Relaxed crystal structures

NaNO3 (R-3c), relaxed in PBE:
{"group": "R-3c", "cell": {"a": 5.166, "c": 17.121}, "sites": [["Na", "6b", 0, 0, 0], ["N", "6a", 0, 0, 0.25], ["O", "18e", 0.2444, 0, 0.25]]}

NaN3 (R-3m), relaxed in PBE:
{"group": "R-3m", "cell": {"a": 3.718, "c": 15.342}, "sites": [["Na", "3a", 0, 0, 0], ["N", "3b", 0, 0, 0.5], ["N", "6c", 0, 0, 0.4229]]}

NaCN (Pmmn), relaxed in PBE:
{"group": "Pmmn", "origin": 2, "cell": {"a": 3.66, "b": 5.568, "c": 4.886}, "sites": [["Na", "2a", 0.25, 0.25, 0.2786], ["C", "2b", 0.25, 0.75, 0.1279], ["N", "2b", 0.25, 0.75, 0.3686]]}

Na4OI2 (I4/mmm), relaxed in PBE:
{"group": "I4/mmm", "cell": {"a": 4.704, "c": 16.158}, "sites": [["O", "2a", 0, 0, 0], ["Na", "4c", 0, 0.5, 0], ["Na", "4e", 0, 0, 0.1416], ["I", "4e", 0, 0, 0.3473]]}

Na3OCl (Pm-3m), relaxed in PBE:
{"group": "Pm-3m", "cell": {"a": 4.536}, "sites": [["Cl", "1a", 0, 0, 0], ["O", "1b", 0.5, 0.5, 0.5], ["Na", "3c", 0, 0.5, 0.5]]}

NaBrO3 (P213), relaxed in PBE:
{"group": "P2_13", "cell": {"a": 6.831}, "sites": [["Na", "4a", 0.0764, 0.0764, 0.0764], ["Br", "4a", 0.4072, 0.4072, 0.4072], ["O", "12b", 0.2879, 0.5984, 0.5074]]}

NaClO3 (P213), relaxed in PBE:
{"group": "P2_13", "cell": {"a": 6.711}, "sites": [["Na", "4a", 0.0672, 0.0672, 0.0672], ["Cl", "4a", 0.4189, 0.4189, 0.4189], ["O", "12b", 0.3052, 0.595, 0.5016]]}

Na4(N3)I3 (R-3m), relaxed in PBE:
{"group": "R-3m", "cell": {"a": 8.628, "c": 12.594}, "sites": [["N", "3a", 0, 0, 0], ["N", "6c", 0, 0, 0.0941], ["Na", "3b", 0, 0, 0.5], ["Na", "9d", 0.5, 0, 0.5], ["I", "9e", 0.5, 0, 0]]}

NaI (P63mc), relaxed in PBE:
{"group": "P6_3mc", "cell": {"a": 5.153, "c": 7.966}, "sites": [["Na", "2b", "1/3", "2/3", 0], ["I", "2b", "1/3", "2/3", 0.3905]]}

Na9(N3)I8 (P-31m), relaxed in PBE:
{"group": "P-31m", "cell": {"a": 7.788, "c": 11.892}, "sites": [["N", "1a", 0, 0, 0], ["N", "2e", 0, 0, 0.0997], ["I", "2c", "1/3", "2/3", 0], ["I", "6k", 0.6599, 0, 0.338], ["Na", "6k", 0.3156, 0, 0.1762], ["Na", "1b", 0, 0, 0.5], ["Na", "2d", "1/3", "2/3", 0.5]]}

Na4(N3)I3 (P-3m1), relaxed in PBE:
{"group": "P-3m1", "cell": {"a": 4.673, "c": 17.747}, "sites": [["N", "1a", 0, 0, 0], ["N", "2c", 0, 0, 0.0662], ["Na", "2c", 0, 0, 0.1882], ["I", "2d", "1/3", "2/3", 0.2895], ["Na", "2d", "2/3", "1/3", 0.3949], ["I", "1b", 0, 0, 0.5]]}

Na9(N3)I8 (Immm), relaxed in PBE:
{"group": "Immm", "cell": {"a": 14.303, "b": 13.391, "c": 6.548}, "sites": [["N", "2a", 0, 0, 0], ["N", "4e", 0.0828, 0, 0], ["I", "4e", 0.3479, 0, 0], ["I", "4g", 0, 0.319, 0], ["I", "8n", 0.3328, 0.3377, 0], ["Na", "2c", 0.5, 0.5, 0], ["Na", "4f", 0.1581, 0.5, 0], ["Na", "4h", 0, 0.3253, 0.5], ["Na", "8n", 0.1764, 0.1545, 0]]}
